Relaxed structures from a DFT study of N on S's site beside N on S's site across the layer in free-standing monolayer 2H-WS2

They can include metastable forms and reference structures, such as a clean host or a free molecule. Learned potentials proposed many of the starting structures, and made any amorphous part.

A slab (N2S70W36, charge -2), relaxed in HSE06:
108
Lattice="18.9535 0 0 -9.4768 16.4142 0 0 0 19" pbc="T T F"
S 3.093 1.83 7.944
S 6.295 1.825 7.943
S 9.477 1.824 7.944
S 12.659 1.825 7.944
S 15.861 1.83 7.946
S -1.552 4.499 7.945
S 1.552 4.499 7.945
S 4.725 4.551 7.943
S 7.893 4.556 7.944
S 11.061 4.556 7.944
S 14.229 4.551 7.944
S -3.149 7.274 7.944
S 0 7.276 7.942
S 3.149 7.274 7.943
S 6.312 7.293 7.944
S 9.477 7.295 7.944
S 12.641 7.292 7.944
S -4.739 10.031 7.945
S -1.579 10.024 7.944
S 1.579 10.024 7.944
S 4.739 10.031 7.945
S 7.897 10.037 7.944
S 11.057 10.037 7.944
S -6.331 12.785 7.944
S -3.164 12.77 7.944
S 0 12.766 7.943
S 3.165 12.77 7.944
S 6.331 12.786 7.944
S 9.477 12.782 7.944
S -4.755 15.512 7.942
S -1.585 15.505 7.944
S 1.585 15.505 7.944
S 4.756 15.512 7.943
S -7.937 15.556 7.946
S 7.936 15.556 7.946
N 0 1.823 8.292
W 3.139 0.011 9.5
W 6.305 0.001 9.499
W 9.477 0 9.499
W 12.649 0.001 9.5
W 15.815 0.011 9.501
W 0 0.187 9.502
W -1.417 2.642 9.501
W 1.417 2.642 9.5
W 4.709 2.737 9.499
W 7.888 2.731 9.499
W 11.066 2.731 9.5
W 14.245 2.737 9.5
W -3.145 5.445 9.5
W 0 5.448 9.5
W 3.146 5.445 9.5
W 6.31 5.466 9.499
W 9.477 5.468 9.499
W 12.644 5.466 9.5
W -4.73 8.201 9.5
W -1.574 8.195 9.5
W 1.575 8.195 9.499
W 4.73 8.201 9.499
W 7.895 8.208 9.499
W 11.059 8.208 9.499
W -3.159 10.943 9.499
W 0 10.94 9.499
W 3.159 10.943 9.499
W -6.319 10.953 9.5
W 6.319 10.953 9.5
W 9.477 10.952 9.5
W -7.913 13.703 9.5
W -4.746 13.689 9.5
W -1.581 13.68 9.499
W 1.582 13.68 9.5
W 4.746 13.689 9.5
W 7.913 13.703 9.5
N 0.001 1.824 10.709
S 3.094 1.831 11.055
S 6.295 1.825 11.055
S 9.477 1.824 11.054
S 12.658 1.825 11.056
S 15.86 1.83 11.056
S -1.552 4.5 11.056
S 1.553 4.499 11.055
S 4.725 4.551 11.055
S 7.893 4.556 11.054
S 11.061 4.556 11.055
S 14.229 4.551 11.056
S -3.149 7.275 11.056
S 0 7.276 11.057
S 3.149 7.275 11.055
S 6.312 7.292 11.054
S 9.477 7.295 11.054
S 12.641 7.293 11.055
S -4.738 10.031 11.054
S -1.579 10.025 11.055
S 1.579 10.024 11.055
S 4.739 10.03 11.054
S 7.897 10.036 11.055
S 11.057 10.036 11.055
S -6.33 12.785 11.056
S -3.164 12.77 11.055
S 0 12.766 11.055
S 3.164 12.77 11.055
S 6.331 12.785 11.056
S 9.477 12.782 11.056
S -4.755 15.512 11.058
S -1.585 15.505 11.055
S 1.585 15.505 11.055
S 4.755 15.511 11.058
S -7.935 15.555 11.056
S 7.936 15.555 11.056

A slab (N2S70W36, charge +1, net moment 1 μB), relaxed in rev-vdW-DF2:
108
Lattice="19.0394 0 0 -9.5197 16.4886 0 0 0 19" pbc="T T F"
S 3.136 1.831 7.934
S 6.341 1.829 7.929
S 9.52 1.832 7.925
S 12.7 1.829 7.93
S 15.903 1.831 7.936
S -1.567 4.548 7.935
S 1.567 4.549 7.934
S 4.749 4.574 7.931
S 7.931 4.579 7.925
S 11.109 4.579 7.926
S 14.29 4.574 7.933
S -3.167 7.324 7.929
S 0 7.331 7.923
S 3.168 7.325 7.929
S 6.344 7.327 7.925
S 9.52 7.328 7.927
S 12.695 7.327 7.926
S -4.76 10.076 7.925
S -1.586 10.078 7.924
S 1.586 10.078 7.924
S 4.76 10.077 7.926
S 7.933 10.079 7.926
S 11.106 10.079 7.926
S -6.347 12.831 7.929
S -3.171 12.824 7.924
S 0 12.825 7.924
S 3.172 12.824 7.925
S 6.347 12.831 7.93
S 9.519 12.837 7.933
S -7.951 15.605 7.935
S -4.758 15.572 7.923
S -1.585 15.571 7.924
S 1.586 15.571 7.925
S 4.758 15.571 7.925
S 7.95 15.605 7.936
N -0.001 1.832 8.398
W 3.172 0 9.499
W 9.52 0 9.5
W 15.867 0 9.501
W 0 0.11 9.5
W -1.492 2.694 9.5
W 1.492 2.693 9.499
W 4.745 2.737 9.499
W 7.931 2.747 9.499
W 11.109 2.747 9.5
W 14.296 2.738 9.501
W -3.156 5.487 9.5
W 0 5.496 9.499
W 3.156 5.488 9.499
W 6.34 5.492 9.499
W 9.52 5.494 9.5
W 12.7 5.492 9.5
W -4.758 8.243 9.499
W -1.583 8.245 9.499
W 1.583 8.245 9.499
W 4.758 8.243 9.499
W 7.931 8.245 9.499
W 11.108 8.245 9.5
W -6.347 10.995 9.499
W -3.173 10.993 9.499
W 0 10.993 9.499
W 3.173 10.993 9.5
W 6.347 10.995 9.5
W 9.52 11 9.5
W -4.758 13.743 9.499
W -1.586 13.74 9.499
W 1.586 13.74 9.5
W 4.758 13.743 9.501
W -7.931 13.759 9.5
W 7.931 13.759 9.501
W -3.174 16.485 9.499
W 3.174 16.485 9.501
N 0 1.833 10.602
S 3.137 1.831 11.064
S 6.34 1.829 11.069
S 9.519 1.832 11.074
S 12.699 1.829 11.071
S 15.903 1.831 11.066
S -1.567 4.549 11.065
S 1.567 4.549 11.064
S 4.749 4.574 11.066
S 7.93 4.579 11.073
S 11.109 4.579 11.074
S 14.29 4.575 11.068
S -3.167 7.324 11.07
S 0 7.331 11.075
S 3.167 7.324 11.069
S 6.344 7.326 11.073
S 9.52 7.328 11.072
S 12.695 7.327 11.074
S -4.76 10.077 11.073
S -1.586 10.078 11.074
S 1.586 10.078 11.075
S 4.759 10.076 11.074
S 7.933 10.079 11.074
S 11.106 10.079 11.074
S -6.346 12.831 11.07
S -3.171 12.824 11.074
S 0 12.824 11.075
S 3.171 12.824 11.076
S 6.347 12.831 11.071
S 9.52 12.836 11.068
S -7.95 15.605 11.065
S -4.758 15.572 11.075
S -1.586 15.571 11.075
S 1.585 15.571 11.076
S 4.758 15.571 11.077
S 7.951 15.605 11.066

A slab (N2S70W36), relaxed in rev-vdW-DF2:
108
Lattice="19.0394 0 0 -9.5197 16.4886 0 0 0 19" pbc="T T F"
S 3.16 1.844 7.907
S 6.344 1.833 7.92
S 9.52 1.832 7.926
S 12.696 1.833 7.921
S 15.88 1.844 7.908
S -1.591 4.562 7.908
S 1.59 4.562 7.907
S 4.763 4.582 7.929
S 7.934 4.58 7.923
S 11.106 4.58 7.924
S 14.276 4.582 7.931
S -3.173 7.325 7.92
S 0 7.312 7.93
S 3.173 7.326 7.92
S 6.346 7.329 7.923
S 9.52 7.328 7.925
S 12.693 7.329 7.924
S -4.76 10.076 7.926
S -1.586 10.072 7.925
S 1.586 10.072 7.925
S 4.76 10.077 7.926
S 7.932 10.076 7.924
S 11.107 10.076 7.924
S -6.349 12.826 7.92
S -3.177 12.827 7.925
S 0 12.825 7.926
S 3.177 12.827 7.925
S 6.349 12.826 7.921
S 9.52 12.821 7.931
S -7.951 15.579 7.908
S -4.774 15.581 7.93
S -1.59 15.574 7.925
S 1.591 15.575 7.925
S 4.774 15.581 7.932
S 7.95 15.579 7.908
N 0 1.832 8.704
W 3.148 0.015 9.499
W 6.342 0.006 9.499
W 9.52 -0.001 9.5
W 12.697 0.006 9.501
W 15.892 0.015 9.501
W 4.76 2.742 9.499
W 7.93 2.748 9.499
W 11.11 2.748 9.5
W 14.28 2.742 9.501
W 1.632 2.775 9.499
W 17.407 2.775 9.501
W -3.168 5.499 9.5
W 0 5.466 9.5
W 3.168 5.499 9.499
W 6.351 5.499 9.499
W 9.52 5.495 9.5
W 12.689 5.499 9.5
W -4.758 8.242 9.5
W -1.59 8.237 9.5
W 1.59 8.237 9.499
W 4.758 8.242 9.499
W 7.932 8.245 9.5
W 11.108 8.245 9.5
W -6.348 10.995 9.5
W -3.173 10.993 9.499
W 0 10.989 9.499
W 3.173 10.993 9.5
W 6.348 10.995 9.5
W 9.52 10.988 9.5
W -7.928 13.744 9.5
W -4.767 13.741 9.499
W -1.589 13.742 9.499
W 1.589 13.742 9.5
W 4.768 13.741 9.501
W 7.928 13.744 9.501
W 9.52 16.436 9.501
N 0 1.833 10.296
S 3.16 1.844 11.092
S 6.344 1.833 11.078
S 9.519 1.832 11.073
S 12.695 1.834 11.08
S 15.88 1.844 11.094
S -1.59 4.563 11.093
S 1.59 4.562 11.092
S 4.763 4.582 11.068
S 7.934 4.58 11.075
S 11.105 4.58 11.076
S 14.276 4.582 11.07
S -3.173 7.326 11.079
S 0 7.312 11.069
S 3.173 7.325 11.078
S 6.346 7.329 11.075
S 9.52 7.328 11.074
S 12.693 7.329 11.076
S -4.76 10.077 11.073
S -1.586 10.072 11.074
S 1.586 10.072 11.074
S 4.76 10.076 11.073
S 7.932 10.076 11.076
S 11.107 10.076 11.076
S -6.348 12.826 11.079
S -3.177 12.827 11.074
S 0 12.824 11.073
S 3.177 12.827 11.075
S 6.349 12.826 11.08
S 9.52 12.821 11.07
S -7.95 15.579 11.093
S -4.774 15.581 11.068
S -1.591 15.574 11.074
S 1.59 15.574 11.075
S 4.774 15.581 11.07
S 7.951 15.579 11.093

A slab (N2S70W36, charge -1, net moment 1 μB), relaxed in rev-vdW-DF2:
108
Lattice="19.0394 0 0 -9.5197 16.4886 0 0 0 19" pbc="T T F"
S 3.123 1.841 7.923
S 6.33 1.833 7.924
S 9.52 1.832 7.927
S 12.71 1.833 7.925
S 15.916 1.841 7.923
S -1.569 4.532 7.923
S 1.569 4.533 7.923
S 4.75 4.575 7.927
S 7.93 4.578 7.926
S 11.11 4.578 7.926
S 14.289 4.575 7.927
S -3.166 7.313 7.925
S 0 7.311 7.925
S 3.166 7.313 7.924
S 6.342 7.327 7.926
S 9.52 7.328 7.927
S 12.697 7.327 7.926
S -4.76 10.076 7.927
S -1.587 10.07 7.926
S 1.586 10.07 7.926
S 4.76 10.076 7.927
S 7.933 10.081 7.926
S 11.107 10.081 7.926
S -6.356 12.839 7.925
S -3.178 12.827 7.926
S 0 12.824 7.926
S 3.178 12.828 7.926
S 6.356 12.839 7.925
S 9.52 12.836 7.928
S -7.966 15.612 7.923
S -4.775 15.581 7.925
S -1.592 15.575 7.926
S 1.592 15.575 7.926
S 4.775 15.581 7.925
S 7.966 15.612 7.923
N 0 1.832 8.388
W 3.155 0.011 9.5
W 6.336 0.003 9.499
W 9.52 0 9.499
W 12.704 0.003 9.5
W 15.885 0.011 9.5
W 0 0.104 9.501
W -1.496 2.696 9.5
W 1.496 2.696 9.5
W 4.738 2.746 9.5
W 7.925 2.745 9.499
W 11.115 2.745 9.5
W 14.302 2.746 9.5
W -3.16 5.478 9.5
W 0 5.475 9.5
W 3.16 5.478 9.5
W 6.341 5.493 9.499
W 9.52 5.493 9.499
W 12.698 5.493 9.5
W -4.753 8.239 9.5
W -1.584 8.234 9.5
W 1.584 8.233 9.499
W 4.753 8.239 9.499
W 7.931 8.246 9.499
W 11.109 8.246 9.499
W -6.348 11.001 9.5
W -3.173 10.992 9.499
W 0 10.989 9.499
W 3.173 10.992 9.499
W 6.348 11.001 9.5
W 9.52 10.999 9.5
W -4.768 13.748 9.5
W -1.589 13.742 9.499
W 1.589 13.742 9.499
W 4.768 13.748 9.5
W -7.942 13.761 9.5
W 7.942 13.761 9.5
N 0 1.832 10.612
S 3.123 1.841 11.077
S 6.33 1.833 11.074
S 9.52 1.832 11.072
S 12.71 1.833 11.075
S 15.916 1.841 11.077
S -1.569 4.532 11.077
S 1.569 4.532 11.077
S 4.75 4.575 11.072
S 7.93 4.578 11.073
S 11.11 4.578 11.073
S 14.289 4.575 11.072
S -3.166 7.313 11.075
S 0 7.311 11.075
S 3.166 7.313 11.074
S 6.342 7.327 11.073
S 9.52 7.328 11.072
S 12.697 7.327 11.073
S -4.76 10.076 11.072
S -1.587 10.071 11.073
S 1.586 10.071 11.072
S 4.76 10.076 11.072
S 7.932 10.081 11.073
S 11.107 10.081 11.073
S -6.356 12.839 11.075
S -3.178 12.827 11.073
S 0 12.824 11.073
S 3.178 12.827 11.073
S 6.356 12.839 11.075
S 9.52 12.835 11.072
S -7.965 15.611 11.077
S -4.775 15.581 11.075
S -1.592 15.575 11.072
S 1.592 15.575 11.073
S 4.775 15.581 11.075
S 7.965 15.611 11.077

A slab (N2S70W36, charge -2), relaxed in rev-vdW-DF2:
108
Lattice="19.0394 0 0 -9.5197 16.4886 0 0 0 19" pbc="T T F"
S 3.108 1.839 7.927
S 6.325 1.832 7.925
S 9.52 1.831 7.928
S 12.716 1.832 7.927
S 15.931 1.839 7.929
S -1.561 4.52 7.928
S 1.56 4.521 7.927
S 4.745 4.571 7.926
S 7.928 4.576 7.927
S 11.112 4.576 7.928
S 14.295 4.571 7.928
S -3.163 7.309 7.926
S 0 7.31 7.924
S 3.162 7.309 7.925
S 6.341 7.326 7.926
S 9.52 7.328 7.928
S 12.699 7.325 7.928
S -4.76 10.076 7.928
S -1.586 10.071 7.926
S 1.586 10.071 7.926
S 4.76 10.077 7.927
S 7.932 10.084 7.928
S 11.107 10.083 7.928
S -6.358 12.844 7.926
S -3.178 12.828 7.926
S 0 12.825 7.926
S 3.178 12.828 7.927
S 6.358 12.844 7.927
S 9.519 12.842 7.928
S -7.972 15.625 7.928
S -4.776 15.582 7.924
S -1.591 15.575 7.926
S 1.592 15.575 7.927
S 4.776 15.582 7.926
S 7.971 15.625 7.929
N -0.001 1.832 8.277
W 3.154 0.011 9.499
W 6.334 0.001 9.499
W 9.52 -0.001 9.5
W 12.705 0 9.501
W 15.885 0.011 9.501
W 0 0.186 9.501
W -1.426 2.655 9.501
W 1.426 2.655 9.499
W 4.731 2.746 9.498
W 7.923 2.742 9.499
W 11.117 2.742 9.5
W 14.309 2.746 9.501
W -3.157 5.472 9.5
W 0 5.474 9.499
W 3.157 5.472 9.498
W 6.337 5.491 9.498
W 9.52 5.492 9.5
W 12.702 5.491 9.5
W -4.75 8.238 9.5
W -1.581 8.234 9.499
W 1.581 8.234 9.499
W 4.75 8.239 9.499
W 7.93 8.246 9.499
W 11.11 8.246 9.5
W -6.346 11.004 9.5
W -3.172 10.993 9.499
W 0 10.991 9.499
W 3.172 10.993 9.5
W 6.346 11.004 9.5
W 9.52 11.003 9.5
W -1.588 13.742 9.499
W 1.588 13.742 9.5
W -7.946 13.767 9.5
W -4.766 13.751 9.499
W 4.766 13.751 9.501
W 7.946 13.767 9.501
N 0.001 1.833 10.724
S 3.109 1.839 11.071
S 6.324 1.832 11.072
S 9.519 1.832 11.072
S 12.715 1.832 11.074
S 15.931 1.839 11.073
S -1.56 4.521 11.072
S 1.561 4.521 11.071
S 4.744 4.571 11.071
S 7.927 4.576 11.071
S 11.111 4.576 11.072
S 14.295 4.572 11.073
S -3.162 7.309 11.073
S 0 7.31 11.074
S 3.162 7.309 11.072
S 6.34 7.325 11.071
S 9.519 7.328 11.071
S 12.699 7.326 11.072
S -4.759 10.077 11.072
S -1.586 10.071 11.072
S 1.586 10.07 11.072
S 4.759 10.076 11.071
S 7.932 10.083 11.072
S 11.107 10.083 11.072
S -6.357 12.844 11.073
S -3.178 12.828 11.072
S 0 12.824 11.073
S 3.177 12.827 11.073
S 6.358 12.843 11.074
S 9.52 12.842 11.073
S -7.971 15.625 11.072
S -4.776 15.582 11.074
S -1.592 15.575 11.072
S 1.591 15.575 11.073
S 4.776 15.582 11.076
S 7.972 15.625 11.073
